Relaxed structures: Si/Ge0.875Sn0.125 on Si0.59Ge0.41(001)

Each layer is strained to the substrate's lattice, and an alloy is one quasirandom cell.

A superlattice of the two layers (Ge43Si48Sn5), relaxed in r2SCAN:
96
Lattice="7.8079 0 0 0 7.8079 0 0 0 33.9446" pbc="T T T"
Si 7.8 3.902 0.643
Si 7.796 0.005 0.651
Si 3.909 3.998 0.714
Si 3.912 7.715 0.722
Si 1.936 3.92 2.009
Si 5.87 3.925 2.021
Si 1.935 7.793 2.011
Si 5.87 7.788 2.029
Si 1.954 1.953 3.342
Si 5.852 1.954 3.348
Si 1.926 5.856 3.374
Si 5.88 5.855 3.388
Si 0 1.953 4.693
Si 3.902 1.953 4.695
Si 0.002 5.855 4.74
Si 3.9 5.855 4.697
Si 3.902 0 6.043
Si 3.902 3.903 6.043
Si 0.001 0.01 6.056
Si 0.001 3.894 6.057
Si 1.954 0.003 7.394
Si 5.853 0.003 7.393
Si 1.954 3.9 7.394
Si 5.853 3.9 7.393
Si 1.955 1.952 8.738
Si 5.853 1.952 8.739
Si 1.952 5.855 8.734
Si 5.856 5.855 8.735
Si 0.001 1.952 10.08
Si 3.903 1.952 10.08
Si 0.001 5.854 10.081
Si 3.903 5.854 10.08
Si 0.003 0 11.423
Si 3.902 0.002 11.42
Si 0.002 3.902 11.427
Si 3.903 3.899 11.424
Si 1.955 0.001 12.77
Si 5.853 0.003 12.757
Si 1.956 3.899 12.773
Si 5.854 3.898 12.767
Si 1.952 1.948 14.126
Si 5.858 1.945 14.114
Si 1.962 5.855 14.11
Si 5.848 5.86 14.093
Si 7.799 5.858 15.413
Si 3.911 1.945 15.462
Si 7.803 1.944 15.465
Si 3.915 5.859 15.457
Ge 3.923 3.903 16.841
Ge 7.79 3.93 16.812
Ge 7.805 7.775 16.834
Ge 3.913 7.804 16.863
Ge 1.939 3.932 18.234
Ge 5.872 3.916 18.31
Ge 1.942 7.775 18.291
Ge 5.874 7.786 18.314
Ge 1.872 1.978 19.628
Ge 5.946 1.948 19.726
Ge 1.968 5.821 19.754
Ge 5.847 5.85 19.8
Ge 0.055 1.975 21.206
Sn 3.861 1.968 21.219
Ge 0.026 5.831 21.204
Ge 3.885 5.819 21.267
Ge 0.106 7.798 22.605
Ge 0.032 3.914 22.703
Ge 3.779 7.727 22.733
Ge 3.893 3.96 22.833
Sn 5.886 0.051 24.154
Ge 5.905 3.887 24.177
Ge 1.901 7.763 24.244
Ge 1.922 3.938 24.259
Ge 1.875 1.945 25.65
Ge 5.957 2.051 25.725
Ge 1.93 5.854 25.781
Sn 5.851 5.793 25.878
Ge 0.033 1.974 27.24
Sn 3.895 1.97 27.246
Ge 0.106 5.844 27.349
Ge 3.778 5.841 27.375
Ge 0.023 0.011 28.722
Ge 0.05 3.901 28.759
Ge 3.882 7.755 28.841
Ge 3.854 3.958 28.877
Ge 5.893 3.94 30.208
Ge 5.894 7.774 30.207
Ge 1.911 3.911 30.305
Ge 1.913 7.806 30.255
Ge 5.942 1.953 31.599
Ge 1.862 1.941 31.681
Ge 1.924 5.87 31.743
Ge 5.882 5.857 31.719
Sn 3.924 1.949 33.18
Ge 7.784 1.949 33.179
Ge 3.909 5.861 33.172
Ge 7.801 5.861 33.211
